Relaxed surfaces of PaMn2GeGa (I4mm)

Miller indices refer to the conventional cell with roughly a = 4.1 Å, c = 10.8 Å. A slab's termination, or an adsorbate's site, needn't be the most stable one. Unless it was free, the lattice is the bulk crystal's, which may come from another functional.

A (103) slab (8 Ga, 8 Ge, 16 Mn and 8 Pa atoms), relaxed in r2SCAN with the first 20 atoms held:
40
Lattice="4.0101 0 0 0 16.3578 0 0 0 25.0101" pbc="T T F"
Mn 2.005 4.832 10.467
Mn 0 13.011 10.467
Ge 2.005 2.313 10.693
Ge 0 10.492 10.693
Pa 0 0.003 11.144
Pa 2.005 8.182 11.144
Ga 0 5.863 11.587
Ga 2.005 14.042 11.587
Mn 0 3.357 11.826
Mn 2.005 11.536 11.826
Mn 2.005 1.883 13.184
Mn 0 10.062 13.184
Ge 0 7.543 13.41
Ge 2.005 15.722 13.41
Pa 2.005 5.233 13.861
Pa 0 13.412 13.861
Ga 0 2.914 14.304
Ga 2.005 11.093 14.304
Mn 0 0.408 14.543
Mn 2.005 8.587 14.543
Ge 2.005 5.089 7.899
Mn 2.005 7.632 7.911
Ge 0 13.268 7.899
Mn 0 15.811 7.911
Pa 0 3.05 8.602
Pa 2.005 11.229 8.602
Ga 2.005 0.751 8.669
Ga 0 8.93 8.669
Mn 0 6.269 9.044
Mn 2.005 14.448 9.044
Mn 0 7.143 15.987
Mn 2.005 15.322 15.987
Ge 0 4.461 16.306
Ge 2.005 12.64 16.306
Pa 2.005 2.183 16.401
Pa 0 10.362 16.401
Mn 2.005 5.764 17.071
Mn 0 13.943 17.071
Ga 0 0.159 17.155
Ga 2.005 8.338 17.155

A (105) slab (12 Ga, 12 Ge, 24 Mn and 12 Pa atoms, net moment 3.6 μB), relaxed in r2SCAN with the first 26 atoms held:
60
Lattice="4.0101 0 0 0 22.91 0 0 0 28.9603" pbc="T T F"
Ge 2.005 7.716 11.739
Ge 0 19.171 11.739
Mn 2.005 10.216 12.118
Mn 0 21.671 12.118
Mn 0 8.461 13.088
Mn 2.005 19.916 13.088
Ga 0 10.953 13.45
Ga 2.005 22.408 13.45
Pa 0 1.855 13.57
Pa 2.005 13.31 13.57
Ge 2.005 4.206 13.679
Ge 0 15.661 13.679
Mn 2.005 6.707 14.058
Mn 0 18.162 14.058
Mn 0 4.952 15.028
Mn 2.005 16.407 15.028
Ga 0 7.443 15.39
Ga 2.005 18.898 15.39
Pa 2.005 9.8 15.51
Pa 0 21.255 15.51
Ge 2.005 0.697 15.619
Ge 0 12.152 15.619
Mn 2.005 3.197 15.998
Mn 0 14.652 15.998
Mn 0 1.442 16.968
Mn 2.005 12.897 16.968
Ge 0 3.461 7.914
Pa 2.005 1.329 8.141
Ga 2.005 6.872 9.149
Mn 2.005 4.173 9.244
Mn 0 5.53 9.405
Ge 0 22.607 9.638
Ge 2.005 11.083 9.688
Pa 0 8.932 9.925
Pa 2.005 20.498 10.04
Mn 0 2.194 10.181
Mn 2.005 13.564 10.29
Mn 0 11.967 11.075
Mn 2.005 0.525 11.176
Ga 0 14.647 11.331
Ga 2.005 2.989 11.483
Pa 0 5.363 11.515
Pa 2.005 16.893 11.827
Pa 2.005 6.214 17.274
Ga 2.005 15.426 17.323
Ga 0 3.971 17.497
Pa 0 17.736 17.454
Ge 2.005 20.065 17.539
Ge 0 8.486 17.694
Mn 2.005 22.6 17.944
Mn 0 11.155 18.027
Mn 2.005 9.567 18.754
Mn 0 20.94 18.758
Pa 0 14.239 19.2
Ga 0 0.533 19.467
Ga 2.005 12.056 19.452
Ge 2.005 16.447 19.67
Mn 2.005 19.087 19.875
Mn 0 17.624 20.675
Ga 0 20.265 21.16

A (001) slab (2 Ga, 2 Ge, 4 Mn and 2 Pa atoms, net moment 1.6 μB), relaxed in r2SCAN with the first 5 atoms held:
10
Lattice="4.0101 0 0 0 4.0101 0 0 0 25.3382" pbc="T T F"
Mn 2.005 0 10.524
Mn 0 2.005 10.524
Ga 0 0 12.046
Pa 2.005 2.005 13.292
Ge 0 0 14.525
Pa 0 0 8.116
Ge 2.005 2.005 8.865
Mn 2.005 0 16.093
Mn 0 2.005 16.085
Ga 2.005 2.005 17.8
